Relaxed point defects in Br4Mg2As2BiSb (R3m)

Each is one defect in a periodic cell, named by the atoms that it adds and removes. Nearby atoms may have rearranged, and its site needn't be the most stable one. Unless it was free, the lattice is the bulk crystal's, which may come from another functional.

One interstitial Mg atom (As14Bi7Br28Mg15Sb7, charge +1, atomic moments summing to 0.5 μB), relaxed in r2SCAN+rVV10:
71
Lattice="-7.7316 -6.6957 0 1.9329 -10.0436 0 -3.8658 -2.2319 22.566" pbc="T T T"
Br -1.969 -10.073 0.05
Br -7.69 -6.724 0.041
Br -3.909 -13.43 0.107
Br -5.799 -10.052 0.059
Br -3.818 -6.725 0.113
Br -0.008 -6.655 0.053
Br -1.942 -3.309 0.106
Mg 0.006 -8.933 1.345
Mg 0.036 -2.245 1.549
Mg -1.988 -12.299 1.558
Mg -5.814 -12.247 1.56
Mg -3.892 -8.969 1.558
Mg -5.762 -5.625 1.558
Mg -1.925 -5.528 1.566
Br -5.863 -14.556 3.041
Br -0.004 -11.086 3.032
Br -5.808 -7.825 3.047
Br -3.876 -4.469 3.048
Br -3.866 -11.166 3.051
Br -1.865 -7.852 3.052
Br 0.001 -4.466 3.056
Mg -0.027 -8.934 4.986
As -3.939 -6.728 6.142
As -1.946 -3.332 6.141
As -5.761 -10.088 6.226
As -3.808 -13.309 6.32
As -7.627 -13.509 6.617
As -7.874 -6.595 6.618
As -1.806 -9.958 6.691
Bi -7.756 -9.063 7.805
Bi -2.106 -5.528 7.753
Bi -4.017 -8.812 7.88
Bi -5.66 -5.514 7.889
Bi -1.824 -12.453 7.97
Bi -5.673 -12.188 7.961
Bi 0.015 -8.882 8.405
Br -5.77 -14.496 11.43
Br -7.74 -11.168 11.399
Br -3.853 -11.157 11.399
Br -9.66 -7.827 11.425
Br -5.811 -7.807 11.411
Br -1.954 -7.799 11.418
Br -3.866 -4.466 11.445
Mg -7.732 -13.382 12.918
Mg -3.847 -13.382 12.944
Mg -5.803 -10.042 12.9
Mg -1.934 -10.042 12.919
Mg -7.725 -6.7 12.932
Mg -3.885 -6.689 12.94
Mg -1.933 -3.363 12.937
Br -7.732 -15.616 14.364
Br -5.795 -12.266 14.368
Br -1.924 -12.261 14.391
Br -7.731 -8.935 14.377
Br -3.872 -8.93 14.368
Br -5.809 -5.576 14.399
Br -1.93 -5.59 14.389
As -5.792 -14.514 17.609
As -7.723 -11.164 17.607
As -3.858 -11.16 17.599
As -9.654 -7.81 17.612
As -5.795 -7.812 17.611
As -1.932 -7.815 17.61
As -3.856 -4.463 17.607
Sb -7.745 -13.396 19.088
Sb -3.877 -13.387 19.084
Sb -9.671 -10.043 19.091
Sb -5.807 -10.047 19.087
Sb -1.947 -10.046 19.09
Sb -7.742 -6.695 19.101
Sb -3.882 -6.692 19.091

Br in place of one As atom (As13Bi7Br29Mg14Sb7, charge +2), loosely relaxed in r2SCAN+rVV10:
70
Lattice="-7.7316 -6.6957 0 1.9329 -10.0436 0 -3.8658 -2.2319 22.566" pbc="T T T"
Br -3.88 -13.41 0.041
Br -1.945 -10.058 0.045
Br 1.92 -10.049 0.043
Br -3.858 -6.707 0.029
Br -5.801 -10.069 0.061
Br -0.007 -6.723 0.11
Br -1.907 -3.358 0.052
Mg -1.935 -12.293 1.546
Mg -5.798 -12.294 1.588
Mg -3.872 -8.948 1.564
Mg -0.01 -8.945 1.588
Mg -5.808 -5.584 1.551
Mg -1.918 -5.582 1.587
Mg 0.003 -2.24 1.567
Br -5.794 -14.53 3.038
Br -3.859 -11.176 3.024
Br -0.007 -11.174 3.022
Br -5.797 -7.812 3.011
Br -1.954 -7.825 3.033
Br -3.867 -4.476 3.009
Br 0.006 -4.463 3.045
As -3.864 -13.377 6.305
As -5.798 -10.028 6.304
As -1.933 -10.03 6.307
As -7.73 -6.682 6.305
As -3.867 -6.681 6.304
As 0 -6.684 6.303
As -1.934 -3.337 6.306
Bi -5.8 -12.291 7.924
Bi -1.933 -12.292 7.928
Bi -7.733 -8.944 7.925
Bi -3.867 -8.942 7.927
Bi 0 -8.943 7.927
Bi -5.799 -5.594 7.926
Bi -1.934 -5.598 7.925
Br -5.794 -14.507 11.42
Br -7.737 -11.166 11.413
Br -3.866 -11.166 11.42
Br -9.665 -7.813 11.414
Br -5.799 -7.809 11.41
Br -1.933 -7.815 11.415
Br -3.865 -4.458 11.419
Mg -7.737 -13.396 12.915
Mg -3.865 -13.388 12.927
Mg -5.808 -10.044 12.907
Mg -1.931 -10.049 12.915
Mg -7.724 -6.696 12.915
Mg -3.865 -6.69 12.911
Mg -1.931 -3.343 12.919
Br -7.725 -15.634 14.388
Br -5.817 -12.274 14.393
Br -1.927 -12.273 14.406
Br -7.727 -8.925 14.386
Br -3.875 -8.926 14.377
Br -5.787 -5.572 14.398
Br -1.939 -5.574 14.393
As -3.91 -11.141 17.514
As -1.91 -7.847 17.463
As -5.775 -7.72 17.647
As -5.768 -14.495 17.65
As -7.855 -11.112 17.704
As -9.482 -7.815 17.845
Br -3.814 -4.218 17.879
Sb -7.811 -13.42 19.102
Sb -5.773 -9.99 19.091
Sb -2.02 -10.004 19.063
Sb -4.104 -13.172 19.198
Sb -3.738 -7.288 19.302
Sb -7.603 -6.587 19.285
Sb -9.499 -9.947 19.41

Br in place of one As atom (As13Bi7Br29Mg14Sb7, charge +1, atomic moments summing to 0.5 μB), loosely relaxed in r2SCAN+rVV10:
70
Lattice="-7.7316 -6.6957 0 1.9329 -10.0436 0 -3.8658 -2.2319 22.566" pbc="T T T"
Br -3.876 -13.409 0.076
Br -5.796 -10.068 0.093
Br -1.937 -10.056 0.082
Br -7.739 -6.707 0.077
Br -3.858 -6.711 0.07
Br -1.91 -3.36 0.079
Br -0.003 -6.738 0.158
Mg -5.795 -12.295 1.627
Mg -1.933 -12.292 1.584
Mg -3.868 -8.951 1.607
Mg 0 -8.949 1.635
Mg -5.805 -5.587 1.589
Mg -1.923 -5.592 1.626
Mg 0.005 -2.246 1.598
Br -5.796 -7.817 3.045
Br -3.865 -4.472 3.041
Br -5.781 -14.529 3.078
Br -3.857 -11.18 3.062
Br -0.002 -11.179 3.054
Br -1.951 -7.832 3.074
Br 0.003 -4.467 3.076
As -3.862 -13.389 6.31
As -5.796 -10.041 6.304
As -1.928 -10.044 6.309
As -7.727 -6.695 6.308
As -3.865 -6.69 6.307
As 0.004 -6.694 6.306
As -1.933 -3.346 6.31
Bi -5.806 -12.281 7.888
Bi -1.94 -12.283 7.895
Bi -7.737 -8.936 7.89
Bi -3.872 -8.935 7.887
Bi -0.004 -8.935 7.89
Bi -5.805 -5.586 7.892
Bi -1.938 -5.589 7.89
Br -5.796 -14.513 11.424
Br -7.737 -11.165 11.409
Br -3.866 -11.169 11.421
Br -9.668 -7.818 11.417
Br -5.802 -7.808 11.407
Br -1.93 -7.817 11.418
Br -3.866 -4.46 11.416
Mg -7.737 -13.395 12.906
Mg -3.864 -13.391 12.917
Mg -5.807 -10.046 12.893
Mg -1.931 -10.05 12.908
Mg -7.727 -6.7 12.908
Mg -3.869 -6.692 12.898
Mg -1.931 -3.348 12.912
Br -7.727 -15.632 14.388
Br -5.817 -12.277 14.387
Br -1.926 -12.27 14.399
Br -7.723 -8.929 14.377
Br -3.877 -8.929 14.371
Br -5.789 -5.569 14.391
Br -1.944 -5.582 14.385
As -3.906 -11.101 17.541
As -1.924 -7.844 17.535
As -7.838 -11.131 17.627
As -5.765 -7.687 17.632
As -5.795 -14.483 17.651
As -9.478 -7.794 17.749
Br -3.813 -4.163 17.699
Sb -7.803 -13.375 19.111
Sb -1.976 -10.015 19.076
Sb -5.78 -9.931 19.07
Sb -4.071 -13.196 19.155
Sb -7.628 -6.604 19.246
Sb -9.53 -9.963 19.256
Sb -3.785 -7.337 19.373

Br in place of one Mg atom (As14Bi7Br29Mg13Sb7, charge -1), loosely relaxed in r2SCAN+rVV10:
70
Lattice="-7.7316 -6.6957 0 1.9329 -10.0436 0 -3.8658 -2.2319 22.566" pbc="T T T"
Br -3.864 -13.394 0.1
Br -5.797 -10.043 0.094
Br -1.932 -10.046 0.103
Br -7.731 -6.695 0.1
Br -3.865 -6.694 0.098
Br -0.001 -6.698 0.097
Br -1.932 -3.345 0.101
Mg -5.801 -12.276 1.587
Mg -1.932 -12.276 1.599
Mg -3.867 -8.927 1.592
Mg -0.001 -8.928 1.597
Mg -5.797 -5.578 1.596
Mg -1.932 -5.576 1.592
Mg 0.005 -2.229 1.593
Br -5.803 -14.506 3.059
Br -3.874 -11.163 3.055
Br 0.005 -11.159 3.064
Br -5.793 -7.806 3.059
Br -1.938 -7.806 3.057
Br -3.862 -4.463 3.064
Br 0.003 -4.458 3.055
As -1.993 -10.053 6.223
As -3.895 -13.436 6.313
As -5.825 -9.979 6.344
As -0.062 -6.641 6.289
As -7.708 -6.69 6.382
As -3.88 -6.658 6.44
As -1.918 -3.341 6.39
Bi -5.846 -12.255 7.842
Bi -0.099 -8.911 7.804
Bi -2.006 -12.246 7.855
Bi -3.861 -8.956 7.921
Bi -7.753 -8.904 7.98
Bi -1.939 -5.559 7.984
Bi -5.843 -5.545 8
Br -6.483 -16.274 11.196
Br -5.49 -13.987 11.202
Br -2.244 -1.517 11.249
Br -5.47 -8.007 11.316
Br -7.715 -11.225 11.497
Br -1.854 -7.836 11.507
Br -3.764 -4.495 11.531
Br -3.792 -11.218 11.596
Mg -5.802 -9.981 12.972
Mg -3.928 -6.762 12.974
Mg -7.697 -13.44 13.069
Mg -9.541 -10.136 13.124
Mg -1.866 -10.007 13.088
Mg -3.716 -13.44 13.167
Br -7.721 -15.608 14.45
Br -7.688 -8.958 14.385
Br -5.75 -5.598 14.395
Br -5.755 -12.304 14.465
Br -1.815 -12.258 14.532
Br -3.85 -8.964 14.498
Br -1.923 -5.652 14.491
As -5.794 -14.522 17.603
As -7.732 -11.169 17.613
As -3.865 -11.17 17.627
As -9.658 -7.818 17.617
As -5.803 -7.822 17.605
As -1.934 -7.827 17.624
As -3.867 -4.474 17.621
Sb -7.742 -13.403 19.098
Sb -3.889 -13.404 19.107
Sb -1.947 -10.055 19.113
Sb -9.68 -10.049 19.107
Sb -5.821 -10.048 19.104
Sb -7.745 -6.701 19.103
Sb -3.892 -6.707 19.103

Br in place of one Mg atom (As14Bi7Br29Mg13Sb7, charge -3), loosely relaxed in r2SCAN+rVV10:
70
Lattice="-7.7316 -6.6957 0 1.9329 -10.0436 0 -3.8658 -2.2319 22.566" pbc="T T T"
Br -3.962 -13.34 0.261
Br -5.907 -9.997 0.28
Br -2.036 -9.989 0.269
Br 1.836 -9.992 0.278
Br -3.962 -6.644 0.261
Br -0.104 -6.644 0.26
Br -2.051 -3.281 0.299
Mg -5.886 -12.233 1.74
Mg -3.954 -8.879 1.745
Mg -0.086 -8.881 1.74
Mg -5.885 -5.531 1.74
Mg -2.022 -5.533 1.743
Mg -2.018 -12.228 1.758
Mg -0.092 -2.183 1.76
Br -5.874 -14.463 3.189
Br -3.93 -11.125 3.19
Br -0.071 -11.107 3.208
Br -5.87 -7.763 3.195
Br -2.003 -7.774 3.19
Br -3.943 -4.433 3.197
Br -0.075 -4.434 3.198
As -3.72 -13.494 6.22
As -5.634 -10.083 6.166
As -7.565 -13.489 6.289
As -1.74 -10.106 6.301
As -7.571 -6.754 6.301
As -3.691 -6.764 6.25
As -1.768 -3.406 6.262
Bi -1.82 -12.376 7.832
Bi -5.63 -12.294 7.786
Bi -7.548 -9.018 7.832
Bi -3.747 -9.004 7.821
Bi -1.784 -5.641 7.838
Bi 0.166 -9 7.918
Bi -5.628 -5.651 7.855
Br -5.348 -14.38 10.723
Br -1.776 -1.506 10.719
Br -7.398 -11.307 10.946
Br -1.692 -7.925 10.87
Br -3.552 -11.265 11.023
Br -5.465 -7.981 11.005
Br -3.548 -4.647 10.998
Mg -7.32 -13.622 12.342
Mg -1.486 -10.214 12.352
Mg -3.555 -13.63 12.517
Mg -9.269 -10.149 12.498
Mg -5.508 -10.097 12.543
Mg -3.658 -6.856 12.536
Br -7.085 -15.945 13.269
Br -1.543 -5.808 13.832
Br -5.465 -12.458 13.918
Br -3.466 -9.109 13.932
Br -3.5 -2.346 13.913
Br -7.412 -9.235 14.025
Br -5.331 -5.645 14.055
Br -8.29 -15.338 16.141
As -8.129 -17.776 17.874
As -6.104 -14.334 17.936
As -8.097 -11.036 17.921
As -4.212 -11.039 17.897
As -6.118 -7.661 17.889
As -2.326 -7.609 17.971
As -4.199 -4.352 18.003
Sb -6.159 -9.902 19.345
Sb -8.122 -6.593 19.318
Sb -8.076 -13.244 19.423
Sb -2.314 -9.904 19.367
Sb -4.167 -13.215 19.478
Sb -10.013 -9.939 19.472
Sb -4.359 -6.522 19.553

Br in place of one Mg atom (As14Bi7Br29Mg13Sb7, charge -2, atomic moments summing to 0.5 μB), loosely relaxed in r2SCAN+rVV10:
70
Lattice="-7.7316 -6.6957 0 1.9329 -10.0436 0 -3.8658 -2.2319 22.566" pbc="T T T"
Br -3.821 -13.398 0.189
Br -5.768 -10.054 0.177
Br -1.861 -10.031 0.233
Br -7.701 -6.727 0.231
Br -3.84 -6.704 0.178
Br 0.038 -6.7 0.183
Br -1.912 -3.345 0.211
Mg -5.76 -12.282 1.691
Mg -1.889 -12.278 1.725
Mg -3.825 -8.927 1.699
Mg 0.046 -8.934 1.739
Mg -5.761 -5.596 1.704
Mg -1.904 -5.584 1.689
Mg 0.031 -2.245 1.724
Br -5.752 -14.507 3.148
Br -3.831 -11.162 3.141
Br -3.83 -4.478 3.147
Br 0.042 -4.481 3.141
Br 0.045 -11.174 3.183
Br -5.748 -7.827 3.151
Br -1.894 -7.8 3.151
As -3.747 -13.454 6.289
As -7.602 -13.443 6.329
As -5.676 -10.071 6.29
As -1.791 -10.079 6.305
As -7.597 -6.732 6.346
As -3.742 -6.732 6.33
As -1.793 -3.386 6.317
Bi -5.675 -12.304 7.881
Bi -1.837 -12.322 7.877
Bi -7.61 -8.972 7.915
Bi -3.755 -8.981 7.89
Bi 0.108 -8.974 7.926
Bi -5.685 -5.61 7.926
Bi -1.82 -5.615 7.901
Br -5.656 -14.49 11.008
Br -1.914 -1.304 10.992
Br -7.609 -11.256 11.074
Br -3.771 -11.272 11.147
Br -5.64 -7.946 11.063
Br -1.846 -7.901 11.054
Br -3.764 -4.558 11.095
Mg -7.557 -13.571 12.536
Mg -1.739 -10.17 12.529
Mg -3.809 -13.591 12.626
Mg -5.758 -10.054 12.609
Mg -3.881 -6.791 12.597
Mg -1.766 -3.346 12.595
Br -7.577 -15.765 13.895
Br -1.813 -5.664 13.926
Br -3.761 -9.057 14.018
Br -5.697 -12.38 14.078
Br -1.831 -12.364 14.066
Br -7.634 -9.15 14.151
Br -5.594 -5.628 14.156
Br -9.194 -14.734 16.411
As -5.927 -7.793 17.411
As -3.913 -4.433 17.453
As -5.941 -14.381 17.585
As -9.95 -7.784 17.584
As -7.76 -11.196 17.695
As -3.879 -10.979 17.702
As -9.688 -14.398 18.665
Sb -7.884 -6.686 18.908
Sb -3.912 -13.376 19.011
Sb -9.807 -10.054 19.045
Sb -5.911 -9.879 19.085
Sb -4.43 -6.433 19.136
Sb -7.379 -13.166 19.466
Sb -1.997 -10.311 19.453

Br in place of one Bi atom (As14Bi6Br29Mg14Sb7, charge +1, atomic moments summing to 0.6 μB), relaxed in r2SCAN+rVV10:
70
Lattice="-7.7316 -6.6957 0 1.9329 -10.0436 0 -3.8658 -2.2319 22.566" pbc="T T T"
Br 0.072 -6.864 0.009
Mg -1.835 -12.438 1.393
Mg -3.783 -9.09 1.396
Mg -5.742 -5.75 1.399
Mg 0.053 -2.414 1.436
Mg -5.726 -12.439 1.45
Mg 0.078 -9.095 1.5
Mg -1.843 -5.765 1.477
Br -3.733 -11.327 2.86
Br -5.764 -8.019 2.862
Br -3.812 -4.663 2.884
Br -5.685 -14.659 2.96
Br 0.072 -11.336 2.959
Br -1.87 -7.993 2.975
Br 0.074 -4.637 2.981
As -4.368 -7.142 5.737
As -4.911 -11.228 5.995
As -3.494 -3.276 5.966
As -6.451 -15.65 6.476
As -0.376 -6.705 6.662
As -1.285 -9.926 6.771
As -3.721 -13.097 7.131
Br -7.953 -9.455 7.151
Bi -2.934 -5.537 7.479
Bi -3.927 -9.156 7.585
Bi -6.044 -6.487 7.757
Bi -6.58 -11.572 8.094
Bi -1.453 -12.129 8.421
Bi -0.092 -8.445 8.751
Br -7.676 -17.691 11.538
Br -5.731 -14.333 11.532
Br -7.732 -11.012 11.538
Br -3.825 -10.997 11.501
Br -5.765 -7.671 11.537
Br -3.831 -4.317 11.538
Br -1.939 -7.641 11.568
Mg -3.812 -13.231 13.048
Mg -5.761 -9.887 13.043
Mg -7.69 -13.233 13.078
Mg -1.907 -9.891 13.069
Mg -7.669 -6.556 13.067
Mg -3.854 -6.544 13.084
Mg -1.905 -3.217 13.074
Br -7.682 -15.478 14.482
Br -5.751 -12.12 14.483
Br -1.892 -12.122 14.496
Br -7.7 -8.794 14.497
Br -3.829 -8.792 14.507
Br -5.767 -5.424 14.51
Br -1.898 -5.445 14.516
As -5.734 -14.493 17.642
As -7.667 -11.143 17.649
As -3.799 -11.148 17.645
As -9.603 -7.799 17.649
As -5.733 -7.801 17.639
As -1.866 -7.802 17.637
As -3.8 -4.445 17.645
Sb -7.685 -13.379 19.127
Sb -3.818 -13.379 19.13
Sb -9.616 -10.03 19.135
Sb -5.747 -10.028 19.13
Sb -1.886 -10.026 19.133
Sb -7.68 -6.682 19.125
Sb -3.814 -6.684 19.12
Br -7.664 -15.784 22.513
Br -9.606 -12.46 22.525
Br -5.693 -12.412 22.521
Br -11.553 -9.076 22.537
Br -7.641 -9.094 22.523
Br -5.715 -5.757 22.533

Br in place of one Sb atom (As14Bi7Br29Mg14Sb6, charge -2), loosely relaxed in r2SCAN+rVV10:
70
Lattice="-7.7316 -6.6957 0 1.9329 -10.0436 0 -3.8658 -2.2319 22.566" pbc="T T T"
Br -3.822 -6.653 0.123
Br 0.057 -6.656 0.144
Br -5.755 -16.683 0.165
Br -3.841 -13.311 0.201
Br -5.754 -9.985 0.161
Br -1.87 -9.999 0.164
Br -1.861 -3.273 0.174
Mg -5.756 -12.218 1.635
Mg -1.881 -12.223 1.618
Mg -3.821 -8.861 1.596
Mg 0.047 -8.877 1.624
Mg -5.749 -5.525 1.592
Mg -1.897 -5.521 1.564
Mg 0.042 -2.177 1.625
Br -5.765 -14.462 3.132
Br -3.823 -11.085 3.129
Br 0.042 -11.102 3.139
Br -5.755 -7.747 3.113
Br -1.899 -7.745 3.101
Br -3.82 -4.421 3.103
Br 0.036 -4.426 3.115
As -3.899 -13.396 6.323
As -5.86 -10.03 6.311
As -1.981 -10.049 6.308
As -7.77 -6.696 6.336
As -3.919 -6.683 6.316
As -0.055 -6.694 6.294
As -1.973 -3.334 6.341
Bi -5.868 -12.272 7.87
Bi -1.997 -12.263 7.903
Bi -7.782 -8.923 7.917
Bi -3.928 -8.924 7.879
Bi -0.074 -8.913 7.881
Bi -5.853 -5.577 7.907
Bi -1.987 -5.586 7.891
Br -5.929 -14.613 11.314
Br -7.871 -11.235 11.313
Br -3.981 -11.213 11.309
Br -3.989 -4.592 11.329
Br -0.113 -11.235 11.352
Br -5.912 -7.887 11.369
Br -2.071 -7.9 11.363
Mg -4.001 -13.489 12.81
Mg -7.859 -13.475 12.857
Mg -5.919 -10.113 12.859
Mg -2.062 -10.125 12.898
Mg -7.86 -6.782 12.909
Mg -3.993 -6.786 12.939
Mg -2.051 -3.445 12.858
Br -2.081 -12.404 14.235
Br -5.913 -12.34 14.215
Br -7.852 -15.691 14.317
Br -7.856 -9.022 14.314
Br -2.035 -5.661 14.315
Br -5.942 -5.647 14.326
Br -3.993 -9.026 14.355
As -10.098 -8.031 17.289
As -5.642 -13.344 17.522
As -2.949 -11.318 17.576
As -3.795 -4.789 17.594
As -7.611 -11.204 17.651
As -9.382 -14.509 17.852
As -5.762 -7.921 18.011
Sb -9.742 -10.063 18.909
Sb -5.573 -10.226 18.986
Sb -3.556 -13.431 19.092
Sb -9.068 -16.699 19.288
Sb -7.534 -13.277 19.302
Sb -3.734 -6.829 19.258
Br -7.736 -6.313 19.85

Br in place of one Sb atom (As14Bi7Br29Mg14Sb6, charge -1, atomic moments summing to 0.5 μB), loosely relaxed in r2SCAN+rVV10:
70
Lattice="-7.7316 -6.6957 0 1.9329 -10.0436 0 -3.8658 -2.2319 22.566" pbc="T T T"
Br -5.766 -9.992 0.135
Br -1.87 -9.995 0.14
Br -3.825 -6.655 0.1
Br 0.061 -6.663 0.119
Br -1.874 -3.289 0.131
Br -5.748 -16.679 0.164
Br -3.803 -13.33 0.155
Mg -5.751 -12.229 1.613
Mg -1.872 -12.226 1.616
Mg -3.821 -8.867 1.589
Mg 0.051 -8.874 1.624
Mg -5.74 -5.533 1.607
Mg -1.891 -5.528 1.559
Mg 0.037 -2.186 1.616
Br -5.752 -14.454 3.114
Br -3.824 -11.097 3.097
Br 0.043 -11.112 3.121
Br -5.75 -7.764 3.1
Br -1.895 -7.749 3.084
Br -3.812 -4.427 3.094
Br 0.037 -4.43 3.09
As -3.895 -13.393 6.326
As -5.838 -10.044 6.323
As -1.967 -10.048 6.324
As -7.766 -6.699 6.332
As -3.9 -6.696 6.32
As -0.039 -6.701 6.317
As -1.965 -3.347 6.333
Bi -5.85 -12.281 7.897
Bi -1.981 -12.275 7.911
Bi -7.777 -8.928 7.914
Bi -3.915 -8.928 7.899
Bi -0.052 -8.927 7.905
Bi -5.844 -5.581 7.907
Bi -1.982 -5.585 7.904
Br -5.921 -14.612 11.347
Br -7.86 -11.244 11.343
Br -3.979 -11.236 11.327
Br -5.91 -7.892 11.383
Br -2.053 -7.896 11.367
Br -3.982 -4.589 11.353
Br -2.038 -1.203 11.366
Mg -3.992 -13.495 12.837
Mg -7.857 -13.483 12.875
Mg -5.912 -10.125 12.868
Mg -2.049 -10.136 12.877
Mg -7.851 -6.789 12.914
Mg -3.987 -6.789 12.93
Mg -2.046 -3.451 12.875
Br -7.847 -15.708 14.334
Br -5.912 -12.35 14.264
Br -2.067 -12.397 14.269
Br -7.85 -9.03 14.336
Br -3.965 -9.04 14.336
Br -2.043 -5.669 14.339
Br -5.934 -5.659 14.352
As -10.088 -7.976 17.424
As -5.549 -8.138 17.567
As -3.902 -4.74 17.601
As -2.898 -11.289 17.651
As -9.367 -14.501 17.77
As -5.636 -12.869 17.758
As -7.941 -11.114 17.764
Sb -5.776 -10.318 19.015
Sb -9.941 -10.017 19.077
Sb -3.803 -6.914 19.112
Sb -3.513 -13.375 19.227
Sb -9.161 -16.585 19.348
Sb -7.698 -13.217 19.363
Br -7.328 -6.521 19.381

As in place of one Br atom (As15Bi7Br27Mg14Sb7, charge -2), loosely relaxed in r2SCAN+rVV10:
70
Lattice="-7.7316 -6.6957 0 1.9329 -10.0436 0 -3.8658 -2.2319 22.566" pbc="T T T"
Br -3.866 -13.397 0.121
Br -5.798 -10.047 0.12
Br -1.928 -10.045 0.129
Br -7.732 -6.694 0.13
Br -3.867 -6.698 0.123
Br -0.003 -6.705 0.128
Br -1.934 -3.352 0.119
Mg -5.803 -12.278 1.64
Mg -1.93 -12.28 1.642
Mg -3.864 -8.931 1.642
Mg -5.798 -5.578 1.647
Mg -1.938 -5.582 1.643
Mg 0.002 -2.233 1.639
Mg 0 -8.929 1.661
Br -5.796 -14.5 3.101
Br -3.871 -11.17 3.084
Br 0.006 -11.169 3.093
Br -5.79 -7.812 3.092
Br -1.941 -7.81 3.1
Br -3.867 -4.463 3.1
Br -0.009 -4.461 3.087
As -1.917 -10.153 6.329
As -5.794 -10.074 6.366
As -7.623 -6.647 6.392
As -0.071 -6.633 6.443
As -3.776 -13.425 6.749
As -3.848 -6.558 6.712
As -1.971 -3.391 6.713
Bi -3.837 -9.007 7.921
Bi -0.015 -8.959 7.858
Bi -5.884 -12.24 8.027
Bi -7.656 -8.866 7.985
Bi -1.918 -12.17 8.28
Bi -5.848 -5.6 8.326
Bi -1.896 -5.587 8.341
As -3.871 -4.458 10.906
Br -7.689 -17.753 11.411
Br -5.907 -14.526 11.399
Br -7.622 -11.183 11.409
Br -3.894 -11.043 11.396
Br -5.877 -7.897 11.396
Br -1.854 -7.892 11.397
Mg -3.674 -13.494 12.505
Mg -3.869 -6.468 12.503
Mg -2.128 -3.464 12.504
Mg -7.727 -13.372 12.929
Mg -1.947 -10.048 12.923
Mg -7.712 -6.709 12.927
Mg -5.793 -10.038 12.967
Br -5.742 -12.302 14.34
Br -1.94 -12.28 14.301
Br -7.779 -8.955 14.345
Br -3.857 -8.851 14.333
Br -5.79 -5.576 14.301
Br -1.936 -5.568 14.3
Br -7.73 -15.618 14.423
As -5.79 -14.514 17.531
As -7.724 -11.174 17.516
As -3.854 -11.165 17.516
As -9.664 -7.822 17.521
As -5.798 -7.817 17.515
As -1.927 -7.813 17.533
As -3.864 -4.474 17.513
Sb -7.741 -13.395 19.025
Sb -3.873 -13.393 19.015
Sb -9.678 -10.055 19.007
Sb -5.81 -10.05 19.009
Sb -1.945 -10.05 19.019
Sb -7.748 -6.707 19.019
Sb -3.887 -6.699 19.016

As in place of one Br atom (As15Bi7Br27Mg14Sb7, charge -1, atomic moments summing to 0.6 μB), loosely relaxed in r2SCAN+rVV10:
70
Lattice="-7.7316 -6.6957 0 1.9329 -10.0436 0 -3.8658 -2.2319 22.566" pbc="T T T"
Br -3.867 -13.397 0.123
Br -5.798 -10.049 0.123
Br -1.929 -10.047 0.131
Br -7.731 -6.697 0.131
Br -3.868 -6.701 0.125
Br -0.003 -6.706 0.129
Br -1.933 -3.355 0.121
Mg -5.803 -12.281 1.629
Mg -1.93 -12.283 1.63
Mg -3.864 -8.933 1.632
Mg 0.001 -8.931 1.647
Mg -5.798 -5.58 1.635
Mg -1.938 -5.585 1.632
Mg 0.003 -2.236 1.629
Br -5.796 -14.503 3.107
Br -3.87 -11.172 3.092
Br 0.007 -11.171 3.097
Br -5.791 -7.813 3.1
Br -1.941 -7.813 3.107
Br -3.867 -4.465 3.104
Br -0.009 -4.465 3.095
As -1.906 -10.192 6.339
As -5.799 -10.071 6.367
As -7.617 -6.627 6.428
As -0.067 -6.666 6.484
As -3.75 -13.439 6.81
As -3.841 -6.481 6.78
As -1.97 -3.364 6.769
Bi -3.806 -9.038 7.923
Bi -0.001 -9.017 7.932
Bi -7.598 -8.853 8.039
Bi -5.868 -12.254 8.071
Bi -1.887 -12.241 8.441
Bi -1.84 -5.598 8.403
Bi -5.763 -5.582 8.509
As -3.909 -4.434 10.834
Br -5.932 -14.522 11.347
Br -1.879 -7.882 11.34
Br -7.697 -17.759 11.371
Br -7.641 -11.161 11.372
Br -3.917 -11.032 11.351
Br -5.875 -7.888 11.362
Mg -3.728 -13.468 12.494
Mg -3.878 -6.48 12.483
Mg -2.122 -3.445 12.497
Mg -7.742 -13.367 12.897
Mg -1.962 -10.039 12.895
Mg -7.724 -6.704 12.91
Mg -5.802 -10.032 12.965
Br -1.947 -12.301 14.218
Br -5.778 -5.555 14.218
Br -1.974 -5.552 14.216
Br -5.747 -12.313 14.282
Br -7.797 -8.95 14.298
Br -3.861 -8.841 14.285
Br -7.744 -15.612 14.362
As -5.792 -14.517 17.538
As -7.73 -11.175 17.521
As -3.854 -11.166 17.519
As -9.666 -7.821 17.527
As -5.798 -7.813 17.521
As -1.928 -7.811 17.54
As -3.865 -4.474 17.523
Sb -7.742 -13.393 19.032
Sb -3.875 -13.392 19.021
Sb -9.68 -10.053 19.016
Sb -5.812 -10.05 19.007
Sb -1.947 -10.049 19.025
Sb -7.75 -6.709 19.025
Sb -3.887 -6.699 19.024
